Relaxed structures from a DFT study of these cases:
- an O vacancy with added H near the interface of Si4O5N2 on Si(001)
- an O vacancy near the interface of Si4O5N2 on Si(001)

They can include metastable forms and reference structures, such as a clean host or a free molecule. Learned potentials proposed many of the starting structures, and made any amorphous part.

A periodic cell (H7N22O53Si154, net moment 1 μB), relaxed in r2SCAN:
236
Lattice="11.5491 0 0 0 11.5491 0 -0.5436 -0.5228 28.8671" pbc="T T T"
O 10.884 7.316 0.144
O 3.29 11.332 0.321
O 0.392 11.366 0.296
Si 9.274 3.829 0.524
Si 10.297 11.416 0.49
O 5.103 6.029 0.584
Si 4.548 7.549 0.645
Si 4.933 11.258 0.615
Si 2.155 3.564 0.686
Si 5.136 3.271 0.828
Si 9.452 7.469 1.005
Si 2.254 7.601 1.019
Si 1.837 11.364 1.124
Si 9.556 1.794 1.798
O 5.556 8.082 1.812
Si 5.449 5.237 2.02
Si 1.792 5.542 2.039
Si 9.555 9.595 1.969
Si 5.476 1.456 2.139
Si 9.396 5.513 2.191
Si 1.833 1.83 2.256
Si 5.537 9.671 2.269
Si 1.815 9.439 2.383
Si 7.582 1.731 3.257
Si 11.343 1.869 3.415
Si 7.397 5.602 3.382
Si 11.4 5.574 3.428
Si 7.616 9.666 3.387
Si 3.654 5.578 3.514
Si 11.341 9.474 3.522
Si 3.699 1.732 3.645
Si 3.697 9.584 3.733
Si 7.505 3.666 4.726
Si 7.51 7.613 4.685
Si 7.589 -0.051 4.819
Si 11.367 -0.083 4.794
Si 11.363 7.516 4.813
Si 3.711 3.702 4.92
Si 11.383 3.718 4.859
Si 3.712 7.535 4.874
Si 3.655 -0.092 5.062
Si 9.415 7.557 6.132
Si 5.673 -0.098 6.233
Si 9.483 -0.084 6.2
Si 1.756 3.705 6.237
Si 5.66 3.695 6.218
Si 9.423 3.724 6.163
Si 1.749 7.56 6.184
Si 5.66 7.579 6.179
Si 1.679 -0.091 6.261
Si 9.439 5.658 7.536
Si 1.728 9.498 7.541
Si 9.461 9.502 7.515
Si 1.746 1.808 7.62
Si 5.651 1.796 7.606
Si 9.472 1.821 7.576
Si 1.767 5.657 7.574
Si 5.671 5.654 7.55
Si 5.644 9.504 7.557
Si 3.704 1.791 8.933
Si 3.721 5.668 8.914
Si 7.559 5.669 8.945
Si 11.379 5.671 8.92
Si 3.674 9.526 8.875
Si 7.563 9.522 8.923
Si 11.379 9.516 8.909
Si -0.163 1.816 8.964
Si 7.564 1.798 8.961
Si -0.143 -0.126 10.316
Si 3.693 -0.135 10.291
Si 7.559 -0.124 10.336
Si -0.14 3.744 10.29
Si 3.717 3.723 10.27
Si 7.563 3.735 10.283
Si -0.141 7.62 10.28
Si 3.693 7.628 10.259
Si 7.566 7.613 10.29
Si 1.799 3.715 11.641
Si 5.641 3.746 11.63
Si 9.485 3.719 11.624
Si 9.5 7.646 11.64
Si 5.618 7.691 11.616
Si 1.797 -0.129 11.694
Si 5.598 -0.119 11.677
Si 9.499 -0.113 11.698
Si 1.784 7.598 11.663
Si 5.58 5.742 12.88
Si 9.543 5.675 12.886
Si 5.61 1.823 13.008
Si 9.498 1.831 13.04
Si 1.799 5.636 12.988
Si 1.786 1.81 13.055
Si 1.844 9.503 13.087
Si 9.497 9.529 13.09
Si 5.662 9.552 13.115
Si 7.567 5.833 14.069
Si -0.147 5.53 14.314
Si 3.73 5.732 14.345
Si -0.142 1.783 14.44
Si 7.542 1.795 14.356
Si 3.721 1.909 14.421
Si -0.102 9.453 14.422
Si 3.76 9.501 14.526
Si 7.603 9.657 14.524
Si 7.379 3.909 15.301
Si -0.038 7.44 15.645
Si 7.59 7.594 15.637
Si 3.821 -0.022 15.749
Si -0.15 -0.178 15.788
Si 3.65 3.878 15.804
Si -0.2 3.679 15.864
Si 3.739 7.531 15.905
Si 7.698 0.055 16.011
Si 9.125 3.88 16.755
Si 5.684 4.497 16.829
Si 9.55 7.089 16.834
Si 1.825 0.288 16.895
H 1.796 1.79 16.923
Si 5.798 6.854 16.945
Si 1.746 7.018 17.132
Si 5.672 0.096 17.234
Si 1.742 4.466 17.158
N 9.351 5.431 17.446
Si 9.712 -0.065 17.47
O 8.367 2.794 17.796
O 5.56 10.245 18.125
N 5.692 1.448 18.389
O 6.137 4.036 18.384
O 9.506 10.175 18.419
O 6.276 7.016 18.513
N 9.88 7.583 18.486
O 10.212 1.082 18.553
Si 6.966 2.654 18.622
O 1.982 3.797 18.653
Si 9.74 5.956 19.01
O 3.465 8.836 19.045
Si 1.897 0.009 19.184
Si 1.855 8.499 19.237
Si 9.449 8.908 19.437
Si 4.511 10.027 19.359
N 3.616 -0.044 19.491
O 11.12 5.311 19.579
Si 4.579 1.367 19.747
N 1.047 1.432 19.849
N 1.188 10.075 19.771
Si 7.151 7.037 19.875
Si 10.873 1.279 20.036
Si 1.903 2.929 20.033
N 7.859 8.618 20.019
O 7.455 2.279 20.114
N 8.457 5.863 20.127
N 3.486 2.501 20.564
O 10.479 8.998 20.735
O 5.389 9.635 20.667
O 7.537 -0.368 20.755
O 10.659 -0.046 20.923
O 10.141 2.444 20.916
H 6.147 6.835 20.922
Si 0.304 5.288 21.034
Si 6.987 9.683 21.015
O 1.118 3.866 21.132
Si 0.022 10.172 21.059
Si 7.065 1.122 21.208
N 5.387 1.147 21.305
O 1.419 6.447 21.287
H 2.33 6.176 21.414
Si 8.867 5.518 21.757
H 2.942 0.437 22.038
Si 3.889 1.556 22.042
N 10.573 5.638 22.117
O 8.442 4.025 22.208
Si 9.211 2.601 22.266
O 8.02 1.506 22.453
O 0.741 10.311 22.522
O 7.991 6.595 22.588
O 7.215 9.199 22.561
Si 7.145 7.761 23.312
O 5.559 7.37 23.373
O 3.925 2.01 23.61
O 10.127 2.48 23.583
Si 10.853 6.066 23.758
H 1.018 4.509 23.869
O 10.728 7.671 24.035
Si 1.022 10.84 24.059
N 0.773 5.38 24.327
O 3.173 8.066 24.32
O 2.504 -0.095 24.366
O 0.009 0.492 24.44
H 7.005 4.338 24.399
O 9.553 5.474 24.536
Si 4.646 7.498 24.702
Si 3.56 1.027 24.897
Si 10.508 1.628 24.902
N 7.76 7.732 24.916
N 0.822 9.447 25.04
N 7.022 4.945 25.207
Si 10.852 8.713 25.285
O 4.904 0.283 25.407
O 4.524 6.033 25.423
Si 8.295 6.073 25.355
O 9.739 9.876 25.394
Si 2.132 8.475 25.514
O 9.244 0.895 25.605
N 5.319 8.636 25.805
O -0.432 2.699 25.949
Si 1.278 5.515 25.971
Si 7.003 8.837 26.027
N 7.247 10.558 26.016
O 2.998 1.942 26.11
Si 5.659 5.149 26.209
O 1.739 7.048 26.182
Si 8.888 10.991 26.228
O 2.408 4.443 26.413
Si 5.911 -0.07 26.647
O 2.884 9.361 26.631
O 10.838 7.878 26.669
N 5.037 3.668 26.814
Si 3.349 3.267 27.018
N -0.067 5.219 27.017
N 8.797 6.165 26.973
Si 4.387 9.119 27.153
O 6.47 1.309 27.303
Si -0.439 3.563 27.319
O 6.232 6.048 27.448
Si 10.402 6.497 27.414
O 7.388 8.396 27.55
O 9.222 10.97 27.82
Si 6.022 2.748 27.944
N 5.049 10.554 27.856
Si 7.564 6.818 27.975
O 9.747 3.473 28.145
O 4.323 7.91 28.21
O 0.622 2.833 28.282
H 1.184 7.312 28.53
O 7.335 3.472 28.551
N 3.129 2.963 28.73

A periodic cell (H7N22O53Si154, charge +1), relaxed in r2SCAN:
236
Lattice="11.5491 0 0 0 11.5491 0 -0.5436 -0.5228 28.8671" pbc="T T T"
O 10.921 7.282 0.145
O 3.31 11.329 0.323
O 0.406 11.358 0.304
Si 9.307 3.833 0.542
Si 10.311 11.415 0.501
O 5.154 6.029 0.593
Si 4.952 11.253 0.621
Si 2.199 3.565 0.67
Si 4.578 7.54 0.653
Si 5.19 3.282 0.826
Si 9.48 7.446 0.992
Si 2.278 7.597 1.013
Si 1.855 11.36 1.123
Si 9.568 1.791 1.806
O 5.554 8.076 1.846
Si 5.477 5.237 2.034
Si 1.802 5.538 2.029
Si 9.563 9.578 1.958
Si 5.489 1.458 2.137
Si 1.846 1.832 2.244
Si 9.398 5.511 2.209
Si 5.54 9.669 2.286
Si 1.826 9.432 2.382
Si 7.589 1.73 3.26
Si 11.356 1.869 3.412
Si 7.405 5.608 3.403
Si 11.409 5.57 3.428
Si 7.625 9.661 3.387
Si 3.66 5.573 3.509
Si 11.345 9.466 3.516
Si 3.706 1.733 3.639
Si 3.696 9.581 3.744
Si 7.501 3.661 4.732
Si 7.505 7.617 4.697
Si 7.587 -0.055 4.818
Si 11.363 -0.088 4.787
Si 11.357 7.511 4.813
Si 3.703 3.699 4.918
Si 11.38 3.715 4.86
Si 3.704 7.528 4.877
Si 3.647 -0.088 5.063
Si 9.408 7.551 6.137
Si 5.666 -0.102 6.231
Si 9.477 -0.086 6.199
Si 1.747 3.701 6.237
Si 5.649 3.692 6.217
Si 9.415 3.718 6.165
Si 1.738 7.551 6.186
Si 5.648 7.573 6.184
Si 1.668 -0.094 6.259
Si 9.418 5.65 7.542
Si 1.708 9.493 7.537
Si 9.442 9.498 7.514
Si 1.722 1.804 7.619
Si 5.631 1.794 7.604
Si 9.452 1.816 7.58
Si 1.745 5.648 7.578
Si 5.651 5.647 7.554
Si 5.623 9.5 7.557
Si 3.679 1.784 8.927
Si 3.698 5.657 8.916
Si 11.354 5.657 8.926
Si 3.648 9.52 8.871
Si 7.54 9.517 8.921
Si 11.356 9.511 8.906
Si 7.538 1.798 8.964
Si 11.363 1.81 8.968
Si 7.534 5.657 8.953
Si -0.18 -0.134 10.315
Si 3.654 -0.141 10.283
Si 7.514 -0.128 10.331
Si -0.175 3.731 10.304
Si 3.685 3.71 10.269
Si 7.527 3.728 10.303
Si -0.176 7.613 10.274
Si 3.661 7.621 10.254
Si 7.528 7.606 10.289
Si 1.77 3.696 11.646
Si 5.593 3.724 11.646
Si 9.449 3.699 11.648
Si 9.463 7.638 11.634
Si 5.578 7.686 11.617
Si 1.759 -0.133 11.688
Si 5.549 -0.131 11.672
Si 9.451 -0.106 11.687
Si 1.746 7.591 11.653
Si 5.531 5.734 12.875
Si 9.496 5.673 12.893
Si 5.554 1.792 13.022
Si 1.778 5.63 12.975
Si 1.742 1.793 13.066
Si 9.44 1.808 13.072
Si 1.807 9.493 13.074
Si 5.597 9.546 13.117
Si 9.413 9.532 13.064
Si 7.511 5.803 14.072
Si -0.162 5.465 14.303
Si 7.471 1.744 14.386
Si 3.665 1.857 14.442
Si 3.687 5.722 14.352
Si -0.167 9.526 14.363
Si -0.183 1.764 14.454
Si 3.695 9.503 14.545
Si 7.533 9.659 14.523
Si 7.304 3.873 15.291
Si 11.176 7.467 15.435
Si 7.433 7.588 15.603
Si -0.204 -0.182 15.822
Si 3.737 -0.055 15.814
Si 3.607 3.847 15.773
Si -0.275 3.655 15.889
Si 3.694 7.528 15.924
Si 7.614 0.006 16.066
H 0.595 7.605 16.742
Si 9.028 3.857 16.761
Si 5.615 4.454 16.829
Si 9.346 7.096 16.809
Si 1.748 0.2 17.006
H 1.714 1.697 17.049
Si 5.728 6.806 16.987
Si 1.711 4.37 17.134
Si 5.578 -0.032 17.311
N 9.222 5.436 17.408
Si 1.902 6.924 17.386
Si 9.66 -0.053 17.494
O 8.285 2.755 17.794
O 5.373 10.098 18.177
N 5.639 1.333 18.447
O 6.031 3.95 18.369
N 9.815 7.607 18.417
O 9.482 10.193 18.45
O 6.26 6.974 18.531
O 10.217 1.093 18.554
Si 6.886 2.589 18.633
O 1.996 3.651 18.577
Si 9.685 5.973 18.947
Si 1.849 -0.116 19.319
O 11.094 5.341 19.438
Si 9.396 8.905 19.432
Si 1.834 8.242 19.527
O 3.439 8.605 19.464
Si 4.44 9.898 19.518
N 3.558 -0.158 19.606
Si 4.533 1.273 19.814
N 1.047 1.414 19.944
Si 7.126 7.042 19.907
N 1.181 9.871 19.919
N 7.807 8.638 20.008
Si 10.869 1.255 20.053
O 7.393 2.301 20.131
Si 1.917 2.964 20.053
N 8.47 5.902 20.119
O 1.33 7.01 20.545
N 3.477 2.469 20.593
O 7.556 -0.328 20.79
Si 0.413 5.617 20.794
O 10.39 8.949 20.76
O 5.413 9.652 20.78
O 10.639 -0.103 20.885
O 10.154 2.424 20.922
O 1.293 4.219 20.976
H 6.133 6.819 20.955
Si 7.017 9.718 21.062
Si -0.05 10.099 21.135
Si 7.047 1.152 21.249
N 5.366 1.106 21.359
Si 9 5.618 21.73
N 10.741 5.839 22.011
H 2.913 0.464 22.103
Si 3.881 1.562 22.099
O 8.616 4.121 22.198
Si 9.249 2.64 22.277
O 7.998 1.611 22.47
O 8.089 6.676 22.546
O 7.313 9.251 22.593
O 0.656 10.301 22.591
Si 7.225 7.799 23.319
O 5.638 7.414 23.363
O 10.165 2.464 23.581
O 3.943 2.025 23.656
H 1.2 4.662 23.75
Si 10.955 6.146 23.706
O 10.794 7.733 24.041
Si 1.034 10.85 24.112
H 7.064 4.36 24.339
N 0.857 5.446 24.291
O 3.23 8.082 24.327
O 2.526 -0.091 24.376
O 9.634 5.522 24.437
O 0.041 0.509 24.504
Si 4.707 7.504 24.688
Si 3.585 1.019 24.931
Si 10.519 1.64 24.924
N 7.834 7.738 24.916
N 0.878 9.462 25.095
N 7.101 4.941 25.165
Si 8.379 6.071 25.313
Si 10.905 8.737 25.323
O 4.928 0.263 25.422
O 4.596 6.021 25.375
O 9.791 9.897 25.424
Si 2.196 8.485 25.534
O 9.247 0.907 25.607
N 5.379 8.617 25.817
O -0.453 2.727 25.962
Si 1.345 5.529 25.951
Si 7.061 8.827 26.032
N 7.282 10.55 26.022
O 3.031 1.929 26.148
Si 5.728 5.137 26.168
O 1.808 7.057 26.199
Si 8.913 11.003 26.243
O 2.47 4.446 26.378
O 2.952 9.364 26.649
Si 5.944 -0.083 26.657
O 10.888 7.886 26.692
N 5.092 3.664 26.793
N 8.868 6.142 26.936
Si 3.399 3.276 27.015
N -0.001 5.229 26.991
Si 4.451 9.101 27.168
O 6.501 1.297 27.305
Si -0.386 3.583 27.329
O 6.292 6.029 27.413
Si 10.46 6.49 27.41
O 7.459 8.374 27.547
O 9.236 10.995 27.835
Si 6.074 2.749 27.93
Si 7.627 6.788 27.942
N 5.099 10.539 27.877
O 0.705 2.829 28.238
O 9.851 3.539 28.238
O 4.383 7.892 28.222
O 7.409 3.459 28.502
H 1.21 7.316 28.526
N 3.184 2.991 28.733

A periodic cell (H7N22O53Si154, charge +1), relaxed in r2SCAN:
236
Lattice="11.5491 0 0 0 11.5491 0 -0.5436 -0.5228 28.8671" pbc="T T T"
O 10.919 7.292 0.148
O 3.309 11.328 0.325
O 0.404 11.356 0.304
Si 10.309 11.418 0.5
Si 9.305 3.84 0.556
O 5.155 6.031 0.594
Si 4.951 11.254 0.625
Si 2.2 3.565 0.662
Si 4.577 7.541 0.655
Si 5.196 3.286 0.826
Si 9.478 7.448 0.994
Si 2.276 7.599 1.014
Si 1.853 11.358 1.123
Si 9.565 1.791 1.809
O 5.552 8.077 1.848
Si 5.476 5.24 2.035
Si 1.798 5.536 2.021
Si 9.559 9.58 1.959
Si 5.487 1.461 2.138
Si 1.843 1.832 2.239
Si 9.39 5.516 2.217
Si 5.537 9.669 2.29
Si 1.824 9.432 2.385
Si 7.586 1.727 3.263
Si 11.354 1.864 3.413
Si 7.399 5.609 3.408
Si 11.408 5.566 3.424
Si 7.622 9.659 3.39
Si 3.653 5.568 3.504
Si 11.341 9.464 3.517
Si 3.701 1.73 3.637
Si 3.693 9.578 3.747
Si 7.498 3.659 4.733
Si 7.501 7.614 4.699
Si 7.583 -0.058 4.822
Si 11.356 7.504 4.81
Si 11.36 11.458 4.791
Si 3.698 3.696 4.916
Si 11.378 3.712 4.858
Si 3.699 7.52 4.873
Si 3.645 -0.091 5.066
Si 9.408 7.539 6.132
Si 5.663 -0.107 6.238
Si 9.472 -0.093 6.205
Si 1.744 3.695 6.237
Si 5.643 3.687 6.215
Si 9.415 3.713 6.162
Si 1.735 7.543 6.184
Si 5.642 7.563 6.181
Si 1.665 -0.1 6.263
Si 9.417 5.641 7.541
Si 1.705 9.482 7.536
Si 9.441 9.481 7.509
Si 1.719 1.8 7.62
Si 5.628 1.794 7.606
Si 9.448 1.815 7.579
Si 1.741 5.64 7.579
Si 5.646 5.639 7.554
Si 5.618 9.485 7.553
Si 3.675 1.78 8.93
Si 3.693 5.65 8.917
Si 11.351 5.649 8.927
Si 3.646 9.504 8.869
Si 7.538 9.484 8.912
Si 11.352 9.493 8.904
Si 7.536 1.803 8.966
Si 11.358 1.803 8.968
Si 7.531 5.645 8.95
Si 3.654 -0.154 10.272
Si -0.184 -0.148 10.304
Si 7.522 -0.148 10.288
Si -0.183 3.724 10.306
Si 3.681 3.706 10.276
Si 7.525 3.732 10.32
Si -0.182 7.6 10.281
Si 3.653 7.609 10.261
Si 7.526 7.578 10.3
Si 5.573 -0.155 11.626
Si 1.76 3.694 11.648
Si 9.461 7.61 11.649
Si 5.568 7.656 11.625
Si 1.757 -0.159 11.673
Si 9.436 -0.14 11.658
Si 5.583 3.73 11.662
Si 9.452 3.708 11.667
Si 1.74 7.581 11.665
Si 5.497 5.727 12.93
Si 1.738 1.772 13.036
Si 5.587 1.753 12.977
Si 9.411 1.772 13.025
Si 1.745 5.619 12.994
Si 9.522 5.666 12.951
Si 1.794 9.487 13.085
Si 5.624 9.544 13.084
Si 9.415 9.517 13.056
Si 7.508 5.809 14.08
Si -0.217 1.726 14.381
Si 7.47 1.736 14.384
Si 3.698 1.806 14.366
Si -0.139 5.532 14.395
Si 3.616 5.718 14.412
Si -0.192 9.465 14.367
Si 3.735 9.483 14.496
Si 7.538 9.64 14.518
Si 7.297 3.872 15.286
Si 7.485 7.58 15.626
Si 3.662 3.747 15.727
Si -0.136 7.51 15.669
Si -0.246 -0.192 15.778
Si 3.758 -0.073 15.783
Si 11.206 3.581 15.816
Si 3.704 7.568 15.951
Si 7.605 -0.005 16.06
Si 9.011 3.865 16.762
Si 5.617 4.456 16.836
Si 9.435 7.12 16.815
Si 1.737 -0.083 16.975
H 1.739 1.704 16.974
Si 1.716 3.301 16.973
Si 5.741 6.82 16.994
H 1.727 9.56 16.957
Si 1.66 7.993 17.136
Si 5.573 -0.028 17.318
N 9.234 5.444 17.397
Si 9.65 -0.054 17.493
O 8.282 2.763 17.802
O 5.348 10.112 18.192
N 5.633 1.346 18.447
O 6.03 3.958 18.376
O 10.215 1.098 18.547
O 1.976 3.629 18.547
O 6.25 6.972 18.544
N 9.792 7.607 18.462
O 9.48 10.198 18.457
Si 6.884 2.598 18.636
Si 9.655 5.966 18.951
Si 1.831 -0.068 19.351
O 11.058 5.316 19.429
Si 1.771 8.356 19.507
O 3.396 8.654 19.511
Si 9.379 8.917 19.453
Si 4.415 9.925 19.536
N 3.542 -0.118 19.6
Si 4.531 1.3 19.817
N 1.03 1.451 19.925
Si 7.112 7.049 19.921
Si 10.846 1.294 20.049
N 7.787 8.65 20.024
N 1.148 9.968 19.976
O 7.391 2.311 20.133
Si 1.917 2.992 20.058
N 8.444 5.894 20.126
O 1.288 7.05 20.429
N 3.472 2.494 20.6
Si 0.402 5.653 20.747
O 7.548 -0.315 20.8
O 10.366 9.007 20.787
O 5.395 9.687 20.795
O 10.602 -0.033 20.925
O 10.144 2.479 20.905
O 1.313 4.271 20.941
H 6.116 6.835 20.969
Si 6.999 9.734 21.075
Si -0.092 10.167 21.175
Si 7.045 1.167 21.255
N 5.361 1.128 21.36
Si 9.003 5.637 21.733
N 10.75 5.868 21.995
H 2.903 0.49 22.103
Si 3.878 1.583 22.105
O 8.621 4.145 22.224
Si 9.251 2.663 22.278
O 8 1.634 22.47
O 8.098 6.705 22.543
O 7.298 9.272 22.607
O 0.608 10.35 22.633
Si 7.225 7.815 23.325
O 5.641 7.42 23.368
O 10.18 2.456 23.568
O 3.947 2.038 23.662
H 1.228 4.699 23.737
Si 10.964 6.167 23.696
O 10.804 7.753 24.037
Si 1.028 10.876 24.147
H 7.069 4.376 24.331
N 0.861 5.464 24.29
O 3.231 8.091 24.333
O 2.529 -0.078 24.379
O 9.643 5.544 24.428
O 0.055 0.539 24.569
Si 4.709 7.51 24.692
Si 3.588 1.03 24.938
Si 10.507 1.659 24.936
N 7.839 7.749 24.919
N 0.882 9.477 25.111
N 7.109 4.952 25.16
Si 8.386 6.082 25.31
Si 10.907 8.751 25.325
O 4.929 0.27 25.426
O 4.6 6.026 25.375
O 9.794 9.914 25.421
Si 2.2 8.496 25.541
O 9.229 0.92 25.6
N 5.382 8.621 25.822
O 11.049 2.764 25.97
Si 1.349 5.542 25.952
Si 7.063 8.832 26.037
N 7.281 10.554 26.025
O 3.033 1.94 26.151
Si 5.734 5.142 26.165
O 1.812 7.069 26.206
Si 8.911 11.014 26.241
O 2.474 4.458 26.376
Si 5.944 -0.079 26.662
O 10.884 7.899 26.692
O 2.959 9.375 26.655
N 5.098 3.67 26.791
N 8.872 6.147 26.934
Si 3.403 3.287 27.016
N 0.005 5.245 26.995
Si 4.456 9.104 27.174
O 6.501 1.301 27.308
Si -0.387 3.604 27.341
O 6.296 6.033 27.413
Si 10.462 6.503 27.412
O 7.463 8.378 27.55
O 9.239 11.008 27.832
Si 6.08 2.755 27.93
Si 7.631 6.79 27.942
N 5.103 10.541 27.883
O 0.72 2.832 28.216
O 4.384 7.894 28.224
O 9.877 3.574 28.285
O 7.424 3.458 28.488
H 1.21 7.323 28.527
N 3.191 2.997 28.733

A periodic cell (H7N22O53Si154, net moment 1 μB), relaxed in r2SCAN:
236
Lattice="11.5491 0 0 0 11.5491 0 -0.5436 -0.5228 28.8671" pbc="T T T"
O 10.924 7.285 0.137
O 3.315 11.327 0.312
O 0.414 11.355 0.289
Si 9.314 3.833 0.544
Si 10.32 11.415 0.502
O 5.162 6.029 0.586
Si 4.584 7.54 0.648
Si 4.956 11.255 0.623
Si 2.205 3.567 0.667
Si 5.197 3.285 0.827
Si 9.487 7.448 0.993
Si 2.286 7.594 1.016
Si 1.861 11.358 1.118
Si 9.574 1.789 1.804
O 5.571 8.081 1.825
Si 5.484 5.24 2.033
Si 1.809 5.534 2.03
Si 9.569 9.579 1.958
Si 5.495 1.46 2.134
Si 1.851 1.831 2.237
Si 9.402 5.511 2.208
Si 5.549 9.669 2.284
Si 1.833 9.432 2.38
Si 7.595 1.729 3.258
Si 11.363 1.865 3.41
Si 7.41 5.607 3.404
Si 11.415 5.567 3.428
Si 7.631 9.659 3.388
Si 3.667 5.569 3.51
Si 11.353 9.463 3.517
Si 3.71 1.732 3.635
Si 3.705 9.577 3.74
Si 7.504 3.658 4.735
Si 7.512 7.614 4.702
Si 7.595 -0.057 4.819
Si 11.364 7.507 4.816
Si 11.372 11.458 4.789
Si 3.709 3.695 4.921
Si 11.384 3.711 4.86
Si 3.71 7.525 4.879
Si 3.655 -0.092 5.06
Si 9.416 7.547 6.141
Si 5.672 -0.105 6.234
Si 9.485 -0.09 6.201
Si 1.752 3.697 6.239
Si 5.655 3.688 6.224
Si 9.42 3.714 6.166
Si 1.744 7.549 6.191
Si 5.654 7.571 6.189
Si 1.677 -0.099 6.261
Si 9.425 5.645 7.543
Si 1.715 9.489 7.542
Si 9.45 9.494 7.515
Si 1.729 1.8 7.621
Si 5.637 1.787 7.612
Si 9.457 1.811 7.581
Si 1.75 5.643 7.58
Si 5.654 5.643 7.557
Si 5.627 9.498 7.56
Si 3.684 1.779 8.936
Si 3.702 5.654 8.922
Si 11.36 5.654 8.93
Si 3.654 9.516 8.88
Si 7.548 9.514 8.922
Si 11.361 9.507 8.912
Si 7.547 1.789 8.972
Si 11.367 1.804 8.971
Si 7.54 5.654 8.956
Si -0.176 -0.138 10.324
Si 3.656 -0.146 10.296
Si 7.528 -0.141 10.342
Si -0.171 3.727 10.308
Si 3.687 3.707 10.279
Si 7.532 3.722 10.304
Si -0.171 7.608 10.28
Si 3.662 7.615 10.264
Si 7.536 7.605 10.291
Si 5.6 3.727 11.649
Si 9.468 7.636 11.64
Si 5.585 7.686 11.614
Si 1.758 -0.141 11.702
Si 5.559 -0.135 11.674
Si 9.464 -0.127 11.708
Si 1.769 3.696 11.652
Si 9.452 3.698 11.651
Si 1.749 7.588 11.659
Si 5.529 5.74 12.877
Si 9.506 5.671 12.898
Si 5.554 1.791 13.02
Si 1.758 5.628 12.983
Si 1.739 1.792 13.07
Si 9.442 1.803 13.07
Si 1.797 9.485 13.086
Si 5.604 9.544 13.121
Si 9.452 9.511 13.098
Si 7.516 5.81 14.07
Si -0.18 5.517 14.329
Si 7.474 1.75 14.386
Si 3.668 1.866 14.439
Si 3.68 5.731 14.35
Si -0.147 9.447 14.43
Si -0.192 1.767 14.463
Si 3.698 9.489 14.54
Si 7.547 9.657 14.523
Si 7.29 3.881 15.291
Si 7.455 7.596 15.615
Si -0.071 7.434 15.662
Si -0.2 -0.195 15.809
Si 3.739 -0.058 15.795
Si 3.591 3.854 15.769
Si -0.27 3.672 15.878
Si 3.671 7.526 15.933
Si 7.621 0.002 16.057
Si 9.03 3.86 16.738
Si 9.432 7.066 16.698
Si 5.6 4.463 16.821
Si 1.749 0.215 16.985
Si 5.717 6.809 16.97
H 1.721 1.71 17.054
Si 1.699 4.427 17.118
Si 1.696 6.993 17.208
Si 5.58 -0.026 17.286
N 9.208 5.46 17.41
Si 9.67 -0.053 17.477
O 8.295 2.782 17.808
O 5.379 10.109 18.17
H 10.932 7.805 18.334
N 5.64 1.336 18.436
O 6.026 3.958 18.369
O 6.231 6.97 18.535
N 9.931 7.62 18.483
O 9.505 10.18 18.457
O 10.2 1.082 18.567
Si 6.882 2.599 18.617
O 1.989 3.695 18.569
Si 9.673 5.904 18.95
Si 1.839 -0.099 19.289
O 11.08 5.305 19.441
Si 1.791 8.254 19.427
O 3.399 8.618 19.392
Si 9.367 8.966 19.502
Si 4.412 9.897 19.477
N 3.548 -0.151 19.596
Si 4.53 1.274 19.793
N 1.045 1.438 19.929
Si 7.09 7.023 19.898
N 1.157 9.896 19.902
Si 10.872 1.274 20.047
Si 1.922 2.985 20.027
N 7.787 8.622 19.994
O 7.388 2.301 20.119
N 8.464 5.917 20.11
O 1.304 7.021 20.483
N 3.479 2.477 20.576
O 7.533 -0.342 20.769
Si 0.425 5.623 20.78
O 10.373 8.992 20.803
O 5.378 9.621 20.751
O 10.644 -0.069 20.911
O 10.154 2.448 20.911
O 1.304 4.232 20.978
H 6.122 6.802 20.968
Si 6.972 9.712 21.041
Si -0.033 10.137 21.14
Si 7.037 1.15 21.227
N 5.359 1.099 21.346
Si 9.006 5.629 21.729
N 10.745 5.854 21.998
H 2.898 0.478 22.091
Si 3.875 1.569 22.079
O 8.611 4.131 22.184
Si 9.243 2.644 22.262
O 7.998 1.606 22.446
O 8.088 6.69 22.53
O 7.286 9.248 22.569
O 0.675 10.318 22.595
Si 7.217 7.803 23.311
O 5.634 7.408 23.36
O 3.949 2.031 23.639
O 10.15 2.468 23.574
H 1.201 4.668 23.739
Si 10.961 6.157 23.697
O 10.803 7.743 24.035
Si 1.042 10.866 24.116
H 7.068 4.367 24.331
N 0.859 5.452 24.282
O 3.231 8.086 24.322
O 2.533 -0.079 24.376
O 9.633 5.535 24.417
O 0.045 0.525 24.501
Si 4.707 7.506 24.687
Si 3.595 1.033 24.922
Si 10.515 1.649 24.919
N 7.836 7.748 24.903
N 0.883 9.475 25.093
N 7.104 4.953 25.154
Si 8.382 6.081 25.305
Si 10.91 8.747 25.319
O 4.936 0.273 25.414
O 4.598 6.025 25.374
O 9.793 9.905 25.416
Si 2.199 8.493 25.529
O 9.248 0.911 25.603
N 5.381 8.622 25.81
Si 1.349 5.535 25.945
O -0.46 2.739 25.953
Si 7.063 8.834 26.026
N 7.285 10.556 26.015
O 3.039 1.943 26.135
Si 5.733 5.141 26.165
O 1.808 7.064 26.188
Si 8.916 11.008 26.242
O 2.477 4.456 26.369
O 2.958 9.372 26.641
Si 5.946 -0.078 26.655
O 10.892 7.894 26.685
N 5.1 3.669 26.788
N 8.874 6.151 26.924
Si 3.406 3.285 27.014
N 0.001 5.235 26.98
Si 4.455 9.105 27.166
O 6.505 1.302 27.298
Si -0.381 3.589 27.327
O 6.302 6.037 27.404
Si 10.465 6.497 27.404
O 7.466 8.379 27.536
O 9.242 10.995 27.831
Si 6.08 2.753 27.933
Si 7.637 6.793 27.941
N 5.104 10.541 27.871
O 0.721 2.837 28.22
O 9.861 3.546 28.24
O 4.381 7.886 28.206
O 7.422 3.461 28.487
H 1.219 7.31 28.527
N 3.193 2.995 28.726
